Relaxed structures from a DFT study of a free-standing (101) film of 6 cation layers cut from polar orthorhombic (Pca21) HfO2; polar axis c, with 3 H2O taken up on each face and 1 × (H⁺ taken off on the positive face and H⁺ added on the negative face) per 36 Å² cell

They can include metastable forms, forms that only their symmetry keeps from distorting, and reference structures, such as a clean host or a free molecule. Many lattices were held, and may come from another functional. Learned potentials proposed many of the starting structures, and made any amorphous part.

A film (12 H, 12 Hf and 30 O atoms), relaxed in r2SCAN+rVV10:
54
Lattice="5.0147 0 0 0 7.2581 0 0 0 29.5" pbc="T T F"
H 1.378 0.684 6.987
H 1.53 5.17 7.127
O 1.428 4.3 7.536
O 1.644 0.028 7.636
H 3.836 0.793 8.344
H 4.077 3.035 8.601
H 3.287 5.795 8.678
O 4.325 0.878 9.17
O 4.328 3.468 9.426
O 2.71 5.752 9.447
O 2.025 2.172 9.549
Hf 1.296 4.074 9.477
Hf 1.26 0.27 9.615
O 0.352 5.786 10.299
Hf 3.608 2.135 11.031
O 2.645 0.167 11.313
O 2.343 3.954 11.3
O 0.338 1.19 11.405
Hf 3.698 5.553 11.446
O 4.721 3.809 12.035
Hf 1.348 0.325 12.996
O 2.758 2.033 13.005
O 4.659 6.458 13.091
Hf 1.362 3.664 13.207
O 2.305 5.578 13.18
O 0.416 1.97 14.021
Hf 3.678 5.69 14.797
O 2.324 0.187 14.879
O 0.358 4.568 14.908
Hf 3.688 1.813 15.027
O 2.735 3.687 14.953
O 4.661 0.064 15.77
Hf 1.341 3.801 16.59
O 2.649 5.529 16.632
O 2.233 1.871 16.743
O 4.626 2.682 16.778
Hf 1.378 7.194 16.856
O 0.342 5.45 17.613
O 2.845 0.007 18.401
Hf 3.556 1.964 18.409
O 2.359 3.726 18.515
O 0.389 0.909 18.558
Hf 3.631 5.364 18.599
H 0.636 3.58 19.316
H 0.649 0.501 19.391
O 4.684 3.571 19.456
O 3.204 1.409 20.543
O 3.763 6.085 20.513
H 3.372 0.423 20.673
H 4.592 3.515 21.078
H 3.587 1.932 21.28
H 3.993 5.509 21.251
O 4.334 3.394 22.035
H 0.145 3.27 22.513

A film (12 H, 12 Hf and 30 O atoms), relaxed in r2SCAN+rVV10:
54
Lattice="5.0147 0 0 0 7.2581 0 0 0 28.2" pbc="T T F"
H 1.37 0.654 6.999
H 1.534 5.152 7.142
O 1.435 4.28 7.549
O 1.638 0 7.649
H 3.847 0.779 8.358
H 4.083 3.021 8.615
H 3.297 5.774 8.691
O 4.333 0.859 9.187
O 4.337 3.45 9.442
Hf 1.306 4.053 9.49
O 2.72 5.732 9.46
Hf 1.269 0.25 9.629
O 2.035 2.151 9.558
O 0.363 5.765 10.315
Hf 3.618 2.113 11.043
O 2.655 0.147 11.325
O 2.352 3.931 11.312
O 0.349 1.171 11.419
Hf 3.706 5.531 11.458
O 4.729 3.789 12.051
Hf 1.36 0.302 13.01
O 2.77 2.011 13.018
O 4.667 6.44 13.105
Hf 1.372 3.644 13.221
O 2.316 5.556 13.189
O 0.43 1.948 14.035
Hf 3.69 5.67 14.808
O 2.338 0.158 14.89
O 0.374 4.556 14.921
Hf 3.695 1.785 15.03
O 2.749 3.667 14.966
O 4.678 0.042 15.789
Hf 1.353 3.771 16.602
O 2.259 1.838 16.745
O 2.665 5.509 16.654
O 4.639 2.668 16.77
Hf 1.385 7.178 16.89
O 0.358 5.427 17.646
Hf 3.603 1.944 18.402
O 2.36 3.681 18.501
O 2.884 7.24 18.455
O 0.427 0.909 18.556
Hf 3.618 5.307 18.585
H 0.691 0.518 19.422
H 0.599 3.556 19.407
O 4.644 3.554 19.478
O 3.428 1.45 20.615
O 3.443 5.848 20.613
H 3.395 0.481 20.764
H 1.731 6.49 20.895
H 0.16 6.433 20.971
O 0.924 7.037 20.978
H 4.193 1.796 21.088
H 3.568 5.095 21.201

A film (12 H, 12 Hf and 30 O atoms), relaxed in r2SCAN+rVV10:
54
Lattice="5.0147 0 0 0 7.2581 0 0 0 29.7" pbc="T T F"
H 2.392 4.176 6.997
H 0.736 0.889 7.368
H 0.294 5.923 7.748
O 2.729 3.787 7.809
H 4.326 4.673 7.841
O 0.266 4.924 7.77
O 0.617 0.248 8.071
H 4.159 2.962 8.876
Hf 1.556 4.088 9.466
O 2.741 5.831 9.64
O 4.724 3.075 9.66
O 2.353 2.038 9.769
Hf 1.468 0.17 9.899
O 0.374 5.75 10.451
Hf 3.67 2.186 11.36
O 2.328 3.939 11.405
O 0.358 1.065 11.458
Hf 3.718 5.567 11.539
O 2.77 0.197 11.608
O 4.676 3.834 12.308
Hf 1.351 0.31 13.195
O 2.714 2.075 13.237
O 4.682 6.455 13.283
Hf 1.359 3.707 13.396
O 2.31 5.576 13.351
O 0.372 1.958 14.139
Hf 3.689 5.694 14.96
O 2.329 0.193 15.062
O 0.361 4.564 15.109
Hf 3.691 1.822 15.225
O 2.735 3.701 15.154
O 4.671 0.072 15.953
Hf 1.355 3.815 16.789
O 2.663 5.544 16.82
O 2.238 1.878 16.935
O 4.639 2.684 16.965
Hf 1.385 7.2 17.047
O 0.357 5.461 17.81
O 2.854 0.018 18.593
Hf 3.568 1.972 18.6
O 2.373 3.735 18.708
O 0.399 0.915 18.752
Hf 3.64 5.376 18.788
H 0.648 3.589 19.508
H 0.66 0.508 19.585
O 4.696 3.58 19.644
O 3.216 1.419 20.735
O 3.764 6.093 20.704
H 3.38 0.433 20.865
H 4.6 3.528 21.266
H 3.993 5.516 21.441
H 3.598 1.942 21.472
O 4.342 3.409 22.224
H 0.153 3.29 22.703

A film (12 H, 12 Hf and 30 O atoms), relaxed in r2SCAN+rVV10:
54
Lattice="5.0147 0 0 0 7.2581 0 0 0 28.2" pbc="T T F"
H 0.619 4.144 7.024
H 0.441 0.17 7.316
H 1.264 6.07 7.525
O 1.24 4.573 7.615
O 1.278 7.098 7.661
H 4.187 1.666 8.717
H 3.379 5.844 8.89
O 4.332 0.89 9.274
O 2.676 5.777 9.545
O 2.038 2.178 9.568
Hf 1.234 4.057 9.632
O 4.401 3.5 9.776
Hf 1.291 0.323 9.864
O 0.357 5.863 10.48
Hf 3.657 2.187 11.176
O 2.264 3.919 11.435
O 2.684 0.177 11.454
O 0.411 1.255 11.571
Hf 3.698 5.504 11.589
O 4.643 3.854 12.379
Hf 1.384 0.312 13.173
O 2.788 2.02 13.173
O 4.66 6.499 13.231
O 2.323 5.571 13.313
Hf 1.379 3.653 13.391
O 0.456 1.953 14.199
Hf 3.713 5.68 14.943
O 2.354 0.16 15.037
O 2.766 3.68 15.118
O 0.406 4.598 15.066
Hf 3.713 1.792 15.169
O 4.703 0.055 15.932
Hf 1.371 3.801 16.749
O 2.703 5.546 16.802
O 2.256 1.825 16.895
O 4.661 2.671 16.907
Hf 1.404 7.166 17.034
O 0.358 5.429 17.754
Hf 3.592 1.972 18.516
O 2.39 3.708 18.572
O 2.917 7.245 18.647
O 0.426 0.923 18.803
Hf 3.661 5.336 18.806
H 0.266 0.18 19.46
H 0.534 3.531 19.661
O 4.583 3.489 19.654
H 1.497 1.553 19.955
O 4.982 6.155 20.345
O 2.301 1.806 20.5
H 1.402 5.652 20.594
O 2.379 5.365 20.751
H 2.525 0.966 20.923
H 2.34 4.441 21.031
H 4.506 6.241 21.176

A film (12 H, 12 Hf and 30 O atoms), relaxed in r2SCAN+rVV10:
54
Lattice="5.0147 0 0 0 7.2581 0 0 0 28.3" pbc="T T F"
H 0.614 4.142 7.017
H 0.432 0.169 7.312
H 1.256 6.069 7.52
O 1.233 4.573 7.611
O 1.269 7.097 7.656
H 4.18 1.668 8.711
H 3.374 5.838 8.883
O 4.327 0.895 9.27
O 2.672 5.776 9.539
O 2.033 2.18 9.56
Hf 1.229 4.058 9.628
O 4.395 3.507 9.778
Hf 1.288 0.325 9.857
O 0.355 5.866 10.476
Hf 3.653 2.187 11.173
O 2.682 0.178 11.446
O 2.258 3.916 11.431
O 0.408 1.257 11.566
Hf 3.694 5.501 11.582
O 4.637 3.856 12.382
Hf 1.38 0.311 13.165
O 2.787 2.018 13.168
O 4.658 6.494 13.224
O 2.319 5.573 13.302
Hf 1.377 3.654 13.389
O 0.459 1.955 14.196
Hf 3.711 5.679 14.934
O 2.351 0.152 15.027
O 2.766 3.69 15.104
O 0.412 4.603 15.076
Hf 3.708 1.797 15.161
O 4.69 0.055 15.918
Hf 1.377 3.799 16.751
O 2.709 5.526 16.812
O 2.268 1.842 16.862
O 4.657 2.689 16.903
Hf 1.402 7.17 17.008
O 0.359 5.441 17.774
Hf 3.594 1.964 18.509
O 2.868 0.004 18.618
O 2.384 3.684 18.63
O 0.445 0.953 18.665
Hf 3.65 5.374 18.807
H 0.55 0.405 19.456
H 0.584 3.558 19.486
O 4.641 3.558 19.649
O 4.741 6.302 20.473
H 1.321 5.788 20.582
O 3.504 1.447 20.732
O 2.215 5.343 20.712
H 3.903 0.528 20.755
H 1.991 4.406 20.754
H 4.157 2.067 21.087
H 4.428 5.884 21.283

A film (12 H, 12 Hf and 30 O atoms), relaxed in r2SCAN+rVV10:
54
Lattice="5.0147 0 0 0 7.2581 0 0 0 28.2" pbc="T T F"
H 0.804 4.274 7.002
H 1.876 6.374 7.433
O 2.03 0.069 7.663
O 1.346 4.674 7.687
H 2.998 0.208 7.776
H 4.401 1.616 8.654
O 4.506 0.676 8.875
H 3.45 5.744 8.975
Hf 1.263 4.013 9.622
O 2.746 5.723 9.633
O 2.118 2.125 9.654
O 4.471 3.335 9.741
Hf 1.298 0.261 9.802
O 0.37 5.806 10.482
Hf 3.62 2.21 11.232
O 2.681 0.192 11.468
O 0.348 1.185 11.499
O 2.269 3.94 11.464
Hf 3.696 5.54 11.625
O 4.633 3.859 12.379
Hf 1.356 0.335 13.153
O 2.742 2.045 13.2
O 2.301 5.597 13.338
O 4.645 6.513 13.269
Hf 1.354 3.686 13.411
O 0.405 1.966 14.174
O 2.314 0.187 15.048
Hf 3.679 5.707 14.972
O 2.734 3.702 15.143
O 0.369 4.612 15.087
Hf 3.682 1.812 15.187
O 4.664 0.084 15.962
Hf 1.338 3.826 16.771
O 2.667 5.572 16.825
O 2.223 1.85 16.916
O 4.632 2.69 16.924
Hf 1.372 7.194 17.051
O 0.323 5.454 17.772
Hf 3.562 1.996 18.535
O 2.36 3.733 18.593
O 2.885 0.012 18.668
O 0.396 0.948 18.825
Hf 3.63 5.362 18.829
H 0.236 0.206 19.482
O 4.553 3.514 19.673
H 0.505 3.555 19.681
H 1.468 1.579 19.976
O 4.95 6.18 20.367
O 2.272 1.832 20.521
H 1.37 5.677 20.617
O 2.347 5.39 20.774
H 2.496 0.992 20.944
H 2.308 4.465 21.053
H 4.474 6.267 21.198
